Relaxed structures from a DFT study of these cases:
- a Si dangling bond (backed by three O) with added F near the interface of SiO2 on the polar faces of 4H-SiC
- a Si dangling bond (backed by three O) near the interface of SiO2 on the polar faces of 4H-SiC

They can include metastable forms and reference structures, such as a clean host or a free molecule. Learned potentials proposed many of the starting structures, and made any amorphous part.

A periodic cell (C91FH8O63Si120, charge -1), relaxed in HSE06:
283
Lattice="11.0972 0 0 -0.4268 11.089 0 -0.8096 0.6209 25.9901" pbc="T T T"
C 4.051 4.627 0.514
C 3.157 7.618 0.634
C 4.931 1.626 0.661
C 0.957 5.294 0.732
C 6.146 6.859 0.712
C 8.266 9.028 0.712
C 10.845 0.108 0.791
C 7.956 1.041 0.753
C 1.879 2.377 0.774
C 10 3.049 0.824
C 7.025 3.886 0.794
C 9.175 6.066 0.821
C 0.175 8.286 0.816
C 5.298 9.812 0.793
C 2.312 10.558 0.772
Si 3.622 2.892 1.24
Si 2.742 5.845 1.175
Si 5.726 5.125 1.299
Si 4.865 8.08 1.336
Si 7.027 10.322 1.281
Si 1.453 0.657 1.394
Si 6.589 2.171 1.366
Si 0.598 3.574 1.399
Si 8.728 4.319 1.408
Si -0.234 6.58 1.446
Si 7.844 7.319 1.357
Si 1.888 8.815 1.35
Si 9.973 9.495 1.388
Si 4.028 11.039 1.371
Si 9.627 1.359 1.518
C 2.744 5.839 3.129
C 6.589 2.149 3.25
C 3.616 2.894 3.169
C 5.721 5.109 3.202
C 7.869 7.317 3.24
C 4.871 8.069 3.221
C 1.9 8.802 3.239
C 7.028 10.309 3.2
C 4.03 11.032 3.25
C 1.465 0.664 3.272
C 9.597 1.383 3.35
C 0.615 3.605 3.276
C 8.729 4.356 3.277
C -0.226 6.568 3.298
C 9.993 9.516 3.269
Si 5.304 3.385 3.848
Si 2.338 4.122 3.826
Si 4.442 6.338 3.826
Si 6.585 8.569 3.839
Si 6.166 0.426 3.868
Si 3.181 1.176 3.862
Si 0.207 1.892 3.93
Si 8.293 2.631 3.899
Si 10.441 4.841 3.899
Si 7.43 5.593 3.86
Si 1.493 7.068 3.855
Si 9.576 7.8 3.893
Si 3.601 9.304 3.869
Si 0.614 10.022 3.885
Si 8.72 10.745 3.907
C 5.31 3.379 5.746
C 2.342 4.123 5.736
C 7.438 5.594 5.749
C 4.45 6.341 5.728
C 1.492 7.071 5.748
C 6.586 8.563 5.736
C 6.167 0.414 5.757
C 3.182 1.171 5.762
C 0.199 1.894 5.8
C 8.294 2.63 5.776
C 10.441 4.847 5.774
C 9.582 7.804 5.773
C 3.604 9.302 5.761
C 0.619 10.027 5.777
C 8.721 10.751 5.784
Si 1.481 0.666 6.406
Si 9.577 1.393 6.388
Si 6.583 2.135 6.379
Si 3.611 2.891 6.389
Si 0.639 3.627 6.383
Si 8.725 4.36 6.375
Si 5.726 5.11 6.361
Si 2.76 5.842 6.384
Si -0.218 6.577 6.372
Si 7.861 7.326 6.364
Si 4.882 8.065 6.371
Si 1.905 8.796 6.391
Si 10.008 9.529 6.402
Si 7.012 10.275 6.398
Si 4.035 11.024 6.392
C 8.732 4.359 8.247
C 5.725 5.113 8.24
C -0.211 6.582 8.245
C 7.862 7.334 8.235
C 1.48 0.67 8.291
C 9.577 1.391 8.255
C 6.58 2.126 8.257
C 3.614 2.885 8.283
C 0.646 3.629 8.257
C 2.759 5.842 8.278
C 4.886 8.065 8.262
C 1.908 8.797 8.278
C 10.012 9.535 8.282
C 7.014 10.28 8.285
C 4.035 11.021 8.285
Si 10.041 3.106 8.848
Si 6.992 3.858 8.833
Si 9.164 6.117 8.824
Si 7.875 0.918 8.915
Si 4.883 1.651 8.941
Si 1.91 2.402 8.925
Si 4.034 4.608 8.917
Si 1.053 5.347 8.913
Si 6.164 6.833 8.888
Si 3.189 7.566 8.916
Si 0.199 8.301 8.902
Si 8.297 9.047 8.904
Si 5.308 9.784 8.922
Si 2.333 10.523 8.917
Si -0.663 11.267 8.908
C 10.056 3.095 10.703
C 6.986 3.849 10.677
C 9.165 6.124 10.668
C 7.882 0.924 10.817
C 1.91 2.411 10.824
C 4.04 4.61 10.816
C 1.053 5.345 10.816
C 6.168 6.833 10.778
C 3.195 7.569 10.815
C 0.197 8.296 10.787
C 8.297 9.047 10.792
C 5.311 9.785 10.82
C 2.331 10.525 10.801
C -0.666 11.276 10.793
C 4.883 1.65 10.862
Si 8.735 4.356 11.089
Si 1.475 0.677 11.406
Si 6.61 2.165 11.446
Si 5.775 5.094 11.382
Si -0.256 6.563 11.401
Si 7.885 7.3 11.387
Si 1.9 8.8 11.419
Si 10.016 9.544 11.393
Si 7.021 10.283 11.437
Si 9.59 1.429 11.453
Si 3.603 2.901 11.498
Si 0.605 3.623 11.458
Si 2.768 5.845 11.452
Si 4.903 8.061 11.463
Si 4.027 10.999 11.484
C 8.745 4.341 12.808
C 1.481 0.679 13.256
C 5.824 5.081 13.251
C 2.79 5.861 13.347
C -0.283 6.535 13.298
C 7.904 7.27 13.276
C 1.882 8.796 13.289
C 10.02 9.561 13.254
C 7.022 10.285 13.316
C 9.588 1.457 13.418
C 6.628 2.179 13.364
C 3.587 2.921 13.448
C 0.568 3.628 13.402
C 4.923 8.055 13.395
C 4.027 10.98 13.404
Si 10.195 4.793 13.846
Si 7.643 5.436 13.789
Si 9.596 7.821 13.849
Si 8.36 2.886 13.871
Si 5.356 3.414 13.944
Si 4.565 6.295 13.917
Si 1.427 7.07 13.896
Si 0.621 10.048 13.879
Si 8.732 10.78 13.919
Si 6.179 0.438 13.973
Si 3.166 1.147 13.959
Si 0.231 1.875 13.991
Si 2.254 4.199 14.036
Si 6.667 8.531 13.952
Si 3.56 9.211 14.038
C 8.721 4.409 15.129
H 1.274 7.137 15.344
O 4.816 6.149 15.532
O 9.534 7.969 15.471
O 0.674 10.216 15.518
O 8.735 10.527 15.539
O 6.092 0.482 15.584
O 2.958 1.023 15.584
O 0.441 1.66 15.641
O 5.53 3.618 15.56
O 2.008 4.492 15.638
O 6.987 8.579 15.572
O 3.328 8.924 15.645
Si 8.478 9.025 16.127
Si 1.533 0.543 16.216
H 8.703 4.451 16.215
Si 5.22 4.899 16.508
Si 2.434 5.116 17.089
O 2.47 6.737 17.085
Si 3.098 8.234 17.121
Si 6.244 0.788 17.16
H 10.445 1.742 17.175
O 7.494 1.772 17.36
O 3.911 4.548 17.368
O 6.327 5.244 17.593
O 4.917 1.524 17.737
O 8.694 9.003 17.69
O 4.562 8.191 17.778
O 1.225 11.487 17.81
O 6.031 10.434 17.864
O 10.025 1.429 17.982
O 2.112 9.105 18.064
O 1.57 4.512 18.289
Si 8.667 2.178 18.414
O 8.853 3.77 18.416
O 8.703 6.427 18.385
Si 5.568 9.097 18.652
Si 8.356 7.896 18.839
Si 1.476 10.317 18.935
O 6.779 8.165 19.116
Si 4.616 2.275 19.151
Si 6.076 5.054 19.23
O 3.052 2.623 19.312
O 5.577 3.514 19.418
Si 9.005 5.079 19.438
F -0.512 5.549 19.358
O 0.07 9.982 19.634
Si 1.895 3.692 19.652
H 5.008 5.945 19.692
O 8.223 1.542 19.839
O 7.42 5.277 20.044
O 4.795 9.568 19.975
O 0.56 2.962 20.184
O 9.203 8.294 20.153
O 2.487 10.709 20.159
O 4.999 1.177 20.273
Si 10.069 9.514 20.725
Si 4.041 10.802 20.654
O 9.402 4.327 20.917
O 2.436 4.639 20.882
O 9.025 10.664 21.155
Si 8.721 1.015 21.27
Si -0.514 3.37 21.354
O 9.874 1.993 21.847
O 1.03 6.625 21.793
O -0.239 8.963 22.038
O 7.379 0.891 22.218
Si 1.623 5.167 22.178
O 4.503 10.7 22.211
O 0.432 4.1 22.505
Si 0.185 7.596 22.754
Si 5.632 11.52 23.048
O 9.952 6.783 23.233
O 2.507 5.445 23.524
O 5.239 1.562 23.843
O 1.135 7.908 24.045
O 8.789 4.465 24.159
O 4.149 3.694 24.263
O 5.057 5.996 24.328
O 3.925 8.19 24.289
O 6.67 8.242 24.31
O 6.143 10.639 24.3
O 2.637 1.578 24.388
O 9.765 2.06 24.398
O 2.364 10.111 24.353
O 8.697 10.397 24.366
O -0.009 11.259 24.363
Si 9.571 5.87 24.492
Si 3.667 5.161 24.608
Si 4.095 2.192 24.759
Si 5.306 7.515 24.831
Si 2.422 8.555 24.767
Si 7.303 9.678 24.843
Si 1.494 11.324 24.918
Si 9.625 11.642 24.915
Si 8.776 3.131 25.093
O -0.119 5.652 25.317
O 7.432 2.143 25.372
O 8.551 6.772 25.384
H 0.984 3.007 25.67
H 6.246 4.494 25.69
H -0.655 8.86 25.712
H 4.461 10.446 25.69

A periodic cell (C91FH8O63Si120, net moment 1 μB), relaxed in HSE06:
283
Lattice="11.0972 0 0 -0.4268 11.089 0 -0.8096 0.6209 25.9901" pbc="T T T"
C 4.058 4.626 0.531
C 3.166 7.616 0.648
C 7.962 1.038 0.75
C 4.932 1.627 0.669
C 0.966 5.291 0.737
C 6.152 6.854 0.721
C 8.269 9.024 0.716
C 10.848 0.108 0.776
C 1.887 2.373 0.777
C 10.014 3.041 0.804
C 7.03 3.882 0.795
C 9.182 6.06 0.816
C 0.18 8.282 0.82
C 5.303 9.809 0.796
C 2.316 10.553 0.775
Si 2.748 5.843 1.189
Si 3.625 2.889 1.255
Si 5.735 5.121 1.313
Si 4.873 8.078 1.349
Si 7.031 10.319 1.288
Si 1.457 0.654 1.395
Si 6.595 2.168 1.369
Si 0.605 3.57 1.401
Si 8.736 4.311 1.402
Si -0.228 6.576 1.449
Si 7.851 7.313 1.362
Si 1.892 8.811 1.36
Si 9.979 9.494 1.388
Si 4.032 11.035 1.377
Si 9.631 1.357 1.514
C 2.746 5.834 3.138
C 3.617 2.889 3.178
C 5.725 5.103 3.21
C 7.873 7.31 3.244
C 4.874 8.064 3.23
C 1.901 8.797 3.245
C 7.031 10.304 3.204
C 1.465 0.659 3.273
C 9.6 1.379 3.346
C 6.592 2.143 3.251
C 0.616 3.6 3.277
C 8.733 4.348 3.274
C -0.225 6.563 3.301
C 9.996 9.514 3.269
C 4.032 11.027 3.254
Si 2.338 4.117 3.833
Si 4.444 6.332 3.834
Si 6.588 8.563 3.845
Si 6.168 0.42 3.872
Si 3.181 1.169 3.868
Si 0.208 1.886 3.932
Si 8.296 2.624 3.901
Si 5.306 3.378 3.855
Si 10.442 4.835 3.902
Si 7.435 5.586 3.864
Si 1.493 7.063 3.862
Si 9.578 7.796 3.897
Si 3.603 9.298 3.876
Si 0.615 10.017 3.89
Si 8.723 10.742 3.909
C 2.339 4.116 5.742
C 4.448 6.334 5.735
C 6.585 8.556 5.742
C 6.165 0.407 5.761
C 3.179 1.163 5.767
C 0.197 1.888 5.804
C 8.293 2.623 5.779
C 5.308 3.371 5.752
C 10.439 4.84 5.778
C 7.438 5.586 5.753
C 1.489 7.064 5.755
C 9.58 7.798 5.777
C 3.602 9.295 5.768
C 0.617 10.02 5.782
C 8.72 10.745 5.787
Si 1.477 0.659 6.411
Si 9.575 1.386 6.392
Si 6.581 2.128 6.383
Si 3.608 2.883 6.393
Si 0.636 3.62 6.388
Si 8.724 4.352 6.38
Si 5.725 5.102 6.366
Si 2.757 5.835 6.389
Si -0.22 6.569 6.378
Si 7.86 7.318 6.368
Si 4.88 8.057 6.376
Si 1.902 8.789 6.396
Si 10.006 9.522 6.406
Si 7.011 10.268 6.402
Si 4.032 11.017 6.396
C 5.72 5.104 8.247
C 7.856 7.325 8.241
C 1.473 0.662 8.298
C 9.572 1.382 8.262
C 6.575 2.117 8.263
C 3.607 2.877 8.289
C 0.64 3.621 8.264
C 8.727 4.349 8.255
C 2.753 5.833 8.285
C -0.217 6.574 8.252
C 4.88 8.056 8.269
C 1.901 8.788 8.284
C 10.006 9.526 8.288
C 7.009 10.271 8.29
C 4.028 11.012 8.29
Si 6.986 3.849 8.837
Si 9.157 6.108 8.83
Si 7.869 0.91 8.918
Si 4.877 1.643 8.942
Si 1.903 2.393 8.93
Si 10.037 3.097 8.855
Si 4.027 4.6 8.92
Si 1.046 5.338 8.918
Si 6.159 6.824 8.891
Si 3.182 7.557 8.921
Si 0.192 8.292 8.909
Si 8.291 9.037 8.908
Si 5.303 9.776 8.923
Si 2.325 10.514 8.919
Si -0.67 11.257 8.914
C 10.049 3.084 10.714
C 6.977 3.838 10.684
C 9.155 6.113 10.676
C 7.873 0.914 10.825
C 1.9 2.401 10.834
C 4.03 4.6 10.823
C 1.043 5.335 10.827
C 6.159 6.823 10.785
C 3.184 7.558 10.825
C 0.186 8.285 10.798
C 8.289 9.036 10.8
C 5.302 9.776 10.823
C 2.317 10.514 10.805
C -0.676 11.264 10.804
C 4.872 1.64 10.866
Si 8.726 4.345 11.091
Si 1.464 0.666 11.411
Si 6.599 2.154 11.447
Si 5.765 5.084 11.383
Si -0.268 6.553 11.407
Si 7.875 7.29 11.392
Si 1.889 8.789 11.425
Si 10.006 9.532 11.403
Si 7.013 10.271 11.437
Si 9.581 1.417 11.457
Si 3.593 2.892 11.499
Si 0.599 3.615 11.468
Si 2.756 5.833 11.458
Si 4.892 8.054 11.462
Si 4.012 10.986 11.476
C 8.734 4.327 12.813
C 1.467 0.668 13.268
C 5.809 5.071 13.257
C -0.299 6.523 13.31
C 7.89 7.259 13.288
C 1.867 8.784 13.301
C 10.007 9.547 13.273
C 7.011 10.27 13.322
C 9.576 1.444 13.43
C 6.612 2.164 13.375
C 0.562 3.621 13.427
C 2.776 5.847 13.362
C 4.907 8.049 13.399
C 4.005 10.964 13.392
C 3.575 2.909 13.453
Si 7.628 5.422 13.787
Si 6.153 0.415 13.948
Si 8.346 2.869 13.869
Si 5.339 3.402 13.943
Si 10.181 4.78 13.854
Si 4.549 6.292 13.906
Si 1.411 7.058 13.901
Si 9.582 7.806 13.864
Si 0.609 10.037 13.89
Si 8.718 10.767 13.928
Si 3.156 1.136 13.955
Si 0.217 1.866 13.998
Si 6.649 8.518 13.954
Si 3.543 9.202 14.042
Si 2.253 4.184 14.06
C 8.698 4.383 15.126
H 1.257 7.118 15.349
O 4.805 6.173 15.531
O 9.509 7.944 15.498
O 0.667 10.21 15.535
O 6.006 0.408 15.56
O 2.957 1.017 15.586
O 5.496 3.622 15.57
O 6.96 8.561 15.587
O 8.715 10.505 15.557
O 0.429 1.654 15.655
O 2.071 4.454 15.69
O 3.316 8.921 15.665
Si 8.449 9.004 16.129
Si 1.531 0.544 16.213
H 8.686 4.41 16.208
Si 5.221 4.926 16.48
Si 6.205 0.716 17.113
Si 2.449 5.125 17.129
O 2.397 6.744 17.104
Si 3.045 8.232 17.128
H 10.479 1.757 17.182
O 7.567 1.545 17.258
O 3.965 4.644 17.445
O 6.387 5.264 17.544
O 4.987 1.603 17.713
O 8.653 8.989 17.71
O 1.661 0.43 17.813
O 4.496 8.109 17.823
F 10.255 5.103 17.9
O 5.886 10.383 17.872
O 10.103 1.466 18.021
O 2.106 9.133 18.101
Si 8.629 1.96 18.395
O 1.641 4.54 18.388
O 8.534 3.551 18.559
Si 5.443 9.07 18.689
O 8.667 6.568 18.765
Si 8.276 8.123 19.009
Si 1.488 10.372 18.951
Si 9.148 4.979 19.065
Si 6.087 5.054 19.143
Si 4.717 2.275 19.16
O 6.69 8.185 19.181
O 3.172 2.649 19.356
O 5.683 3.529 19.465
Si 2.008 3.687 19.714
H 5.112 5.987 19.693
O 0.087 10.044 19.678
O 8.194 1.214 19.767
O 7.546 5.28 19.943
O 4.692 9.521 20.023
O 5.107 1.146 20.233
O 0.694 2.9 20.243
O 2.49 10.81 20.168
O 9.035 8.684 20.289
O 10.006 4.814 20.432
Si 4.04 10.827 20.679
O 2.502 4.658 20.941
Si -0.967 9.725 20.858
Si -0.432 3.568 21.217
Si 8.702 1.142 21.292
O 9.332 11.006 21.431
O 9.53 2.501 21.624
O 1.076 6.687 21.782
O -0.206 8.993 22.08
O 7.383 0.961 22.239
Si 1.664 5.235 22.204
O 4.512 10.755 22.225
O 0.413 4.206 22.469
Si 0.208 7.614 22.779
Si 5.644 11.557 23.081
O 9.979 6.774 23.223
O 2.507 5.492 23.562
O 5.255 1.594 23.873
O 8.826 4.453 24.133
O 1.141 7.904 24.074
O 9.746 2.02 24.315
O 4.104 3.697 24.251
O 5.066 5.987 24.336
O 3.931 8.18 24.295
O 6.67 8.239 24.31
O 6.165 10.642 24.292
O 2.643 1.565 24.385
O 2.373 10.103 24.354
O 8.711 10.364 24.366
O 0.001 11.251 24.356
Si 9.591 5.866 24.495
Si 3.671 5.168 24.64
Si 4.085 2.202 24.776
Si 5.312 7.508 24.846
Si 2.436 8.552 24.79
Si 7.311 9.667 24.853
Si 1.5 11.314 24.924
Si 9.629 11.624 24.903
Si 8.799 3.11 25.069
O -0.102 5.654 25.318
O 7.455 2.127 25.366
O 8.556 6.758 25.375
H 0.997 3.005 25.673
H 6.249 4.491 25.691
H -0.647 8.858 25.716
H 4.464 10.44 25.694

A periodic cell (C91FH8O63Si120, charge +1), relaxed in HSE06:
283
Lattice="11.0972 0 0 -0.4268 11.089 0 -0.8096 0.6209 25.9901" pbc="T T T"
C 4.053 4.62 0.52
C 3.163 7.613 0.633
C 7.96 1.036 0.734
C 4.928 1.622 0.66
C 0.957 5.282 0.716
C 6.151 6.85 0.709
C 8.268 9.02 0.707
C 10.846 0.105 0.766
C 1.882 2.372 0.768
C 10.008 3.034 0.794
C 7.024 3.877 0.784
C 9.185 6.051 0.793
C 0.18 8.281 0.809
C 5.299 9.806 0.786
C 2.314 10.552 0.765
Si 3.622 2.888 1.24
Si 2.746 5.846 1.173
Si 5.726 5.12 1.297
Si 7.844 7.319 1.349
Si 4.868 8.077 1.332
Si 1.893 8.813 1.345
Si 7.025 10.318 1.27
Si 1.452 0.652 1.381
Si 6.585 2.164 1.356
Si 0.595 3.565 1.391
Si 8.73 4.304 1.387
Si -0.231 6.585 1.442
Si 9.973 9.496 1.375
Si 4.026 11.035 1.365
Si 9.628 1.353 1.502
C 2.742 5.832 3.128
C 6.59 2.139 3.242
C 3.615 2.886 3.17
C 5.722 5.1 3.2
C 7.873 7.307 3.233
C 4.872 8.061 3.219
C 1.9 8.796 3.236
C 7.03 10.302 3.193
C 4.03 11.024 3.246
C 1.463 0.658 3.265
C 9.598 1.377 3.339
C 0.614 3.598 3.269
C 8.731 4.347 3.262
C -0.226 6.561 3.291
C 9.996 9.512 3.261
Si 5.302 3.377 3.844
Si 2.335 4.116 3.823
Si 4.441 6.332 3.823
Si 6.584 8.563 3.833
Si 6.163 0.418 3.863
Si 3.178 1.169 3.858
Si 0.205 1.885 3.924
Si 8.292 2.623 3.89
Si 10.438 4.834 3.891
Si 7.43 5.584 3.853
Si 1.494 7.066 3.853
Si 9.575 7.798 3.888
Si 3.6 9.298 3.866
Si 0.613 10.018 3.881
Si 8.719 10.742 3.9
C 5.307 3.37 5.744
C 2.339 4.115 5.736
C 7.436 5.586 5.745
C 4.447 6.333 5.726
C 1.489 7.064 5.747
C 6.585 8.555 5.732
C 6.165 0.405 5.754
C 3.179 1.162 5.76
C 0.197 1.888 5.798
C 8.291 2.622 5.771
C 10.438 4.84 5.77
C 9.58 7.797 5.769
C 3.603 9.293 5.76
C 0.617 10.02 5.775
C 8.719 10.744 5.781
Si 1.478 0.658 6.404
Si 9.575 1.387 6.385
Si 6.58 2.126 6.376
Si 3.608 2.881 6.387
Si 0.635 3.619 6.381
Si 8.723 4.351 6.37
Si 5.724 5.1 6.358
Si 2.758 5.833 6.383
Si -0.219 6.569 6.37
Si 7.86 7.317 6.359
Si 4.88 8.056 6.369
Si 1.904 8.787 6.389
Si 10.008 9.521 6.399
Si 7.011 10.266 6.395
Si 4.032 11.015 6.39
C 8.725 4.351 8.248
C 5.719 5.105 8.24
C -0.216 6.575 8.245
C 7.856 7.326 8.233
C 1.475 0.663 8.292
C 9.571 1.384 8.258
C 6.574 2.117 8.257
C 3.608 2.878 8.284
C 0.64 3.623 8.262
C 2.754 5.835 8.28
C 4.881 8.056 8.262
C 1.903 8.788 8.278
C 10.007 9.528 8.281
C 7.008 10.271 8.284
C 4.029 11.013 8.284
Si 6.985 3.847 8.832
Si 9.16 6.11 8.824
Si 7.87 0.907 8.917
Si 4.878 1.64 8.944
Si 1.907 2.392 8.93
Si 10.036 3.099 8.853
Si 4.029 4.598 8.921
Si 1.051 5.34 8.918
Si 6.16 6.823 8.889
Si 3.186 7.557 8.921
Si 0.197 8.292 8.905
Si 8.293 9.037 8.904
Si 5.304 9.773 8.922
Si 2.329 10.512 8.917
Si -0.666 11.257 8.911
C 10.052 3.086 10.716
C 6.974 3.839 10.678
C 9.157 6.119 10.669
C 7.873 0.916 10.819
C 1.902 2.405 10.828
C 4.031 4.602 10.822
C 1.046 5.34 10.823
C 6.16 6.825 10.78
C 3.187 7.561 10.823
C 0.189 8.288 10.791
C 8.289 9.038 10.792
C 5.302 9.777 10.819
C 2.321 10.514 10.799
C -0.675 11.269 10.794
C 4.872 1.642 10.866
Si 8.711 4.363 11.09
Si 1.463 0.672 11.414
Si 5.76 5.092 11.39
Si -0.27 6.559 11.415
Si 7.871 7.299 11.398
Si 1.887 8.796 11.435
Si 10.004 9.538 11.405
Si 7.009 10.276 11.443
Si 9.577 1.422 11.468
Si 6.597 2.159 11.459
Si 3.593 2.897 11.518
Si 0.598 3.624 11.477
Si 2.756 5.84 11.472
Si 4.892 8.058 11.476
Si 4.01 10.99 11.49
C 8.756 4.309 12.81
C 1.476 0.667 13.255
C 5.825 5.065 13.254
C -0.293 6.524 13.309
C 7.902 7.252 13.284
C 1.871 8.785 13.302
C 10.014 9.547 13.261
C 7.017 10.27 13.315
C 9.586 1.442 13.417
C 6.621 2.163 13.374
C 0.569 3.622 13.407
C 2.786 5.847 13.367
C 4.919 8.045 13.402
C 4.01 10.96 13.396
C 3.583 2.909 13.465
Si 7.632 5.425 13.806
Si 8.351 2.869 13.889
Si 10.188 4.784 13.867
Si 4.558 6.29 13.939
Si 1.413 7.064 13.92
Si 9.585 7.815 13.881
Si 0.607 10.047 13.905
Si 8.722 10.772 13.933
Si 6.155 0.417 13.973
Si 3.154 1.135 13.983
Si 0.226 1.871 14.008
Si 5.349 3.407 13.975
Si 6.658 8.524 13.974
Si 2.244 4.19 14.081
Si 3.545 9.199 14.068
C 8.703 4.394 15.128
H 1.248 7.126 15.364
O 4.828 6.154 15.542
O 9.517 7.965 15.498
O 0.646 10.228 15.534
O 8.727 10.521 15.541
O 6.01 0.419 15.567
O 2.947 0.998 15.597
O 0.457 1.683 15.626
O 5.542 3.634 15.578
O 6.984 8.573 15.585
O 1.998 4.465 15.681
O 3.315 8.896 15.666
Si 1.5 0.562 16.242
H 8.702 4.431 16.213
Si 8.468 9.033 16.162
Si 5.229 4.914 16.539
Si 6.235 0.692 17.142
Si 2.421 5.106 17.139
O 2.397 6.723 17.083
Si 3.044 8.21 17.149
O 7.627 1.47 17.252
O 3.916 4.569 17.387
O 6.344 5.272 17.611
O 5.023 1.592 17.726
O 8.677 9.085 17.721
O 4.485 8.09 17.837
O 5.886 10.331 17.835
O 1.224 11.51 17.829
H -0.478 2.561 17.886
O 10.132 1.747 18.042
F 10.164 4.753 17.951
O 2.067 9.11 18.069
Si 8.592 2.028 18.43
O 1.625 4.524 18.399
O 9.027 6.652 18.602
O 8.307 3.569 18.657
Si 5.513 9.004 18.674
Si 8.377 8.049 18.953
Si 1.482 10.343 18.955
Si 8.998 5.048 19.122
O 6.763 8.086 19.054
Si 4.707 2.27 19.174
O 3.136 2.592 19.342
Si 6.138 5.063 19.269
O 5.606 3.538 19.498
O 8.199 1.149 19.75
Si 1.998 3.655 19.72
H 5.069 5.947 19.746
O 0.081 10.048 19.684
O 7.524 5.376 19.977
O 4.809 9.486 20.031
O 2.532 10.715 20.147
O 5.095 1.117 20.233
O 0.668 2.898 20.246
O 8.997 8.703 20.286
O 9.957 4.823 20.452
Si 4.084 10.771 20.651
Si -0.993 9.715 20.847
O 2.5 4.619 20.951
Si -0.48 3.581 21.196
Si 8.702 1.124 21.273
O 9.341 11.001 21.462
O 9.511 2.486 21.626
O 1.092 6.675 21.778
O -0.206 8.989 22.068
O 7.385 0.939 22.241
Si 1.644 5.206 22.19
O 4.517 10.712 22.218
O 0.384 4.2 22.468
Si 0.212 7.611 22.746
Si 5.642 11.531 23.053
O 9.981 6.776 23.212
O 2.484 5.46 23.566
O 5.247 1.557 23.869
O 8.807 4.457 24.137
O 1.136 7.902 24.063
O 9.741 2.017 24.315
O 4.136 3.691 24.258
O 5.06 5.982 24.334
O 3.933 8.182 24.288
O 6.681 8.222 24.313
O 6.159 10.632 24.294
O 2.631 1.577 24.386
O 2.381 10.107 24.353
O 8.715 10.351 24.368
O -0.001 11.243 24.351
Si 9.588 5.863 24.461
Si 3.666 5.158 24.613
Si 4.088 2.19 24.753
Si 5.31 7.503 24.822
Si 2.431 8.55 24.761
Si 7.308 9.661 24.831
Si 1.5 11.316 24.904
Si 9.626 11.617 24.88
Si 8.789 3.106 25.049
O -0.114 5.657 25.315
O 7.444 2.126 25.361
O 8.573 6.764 25.372
H 0.992 3.005 25.663
H 6.24 4.483 25.679
H -0.647 8.853 25.705
H 4.463 10.438 25.683
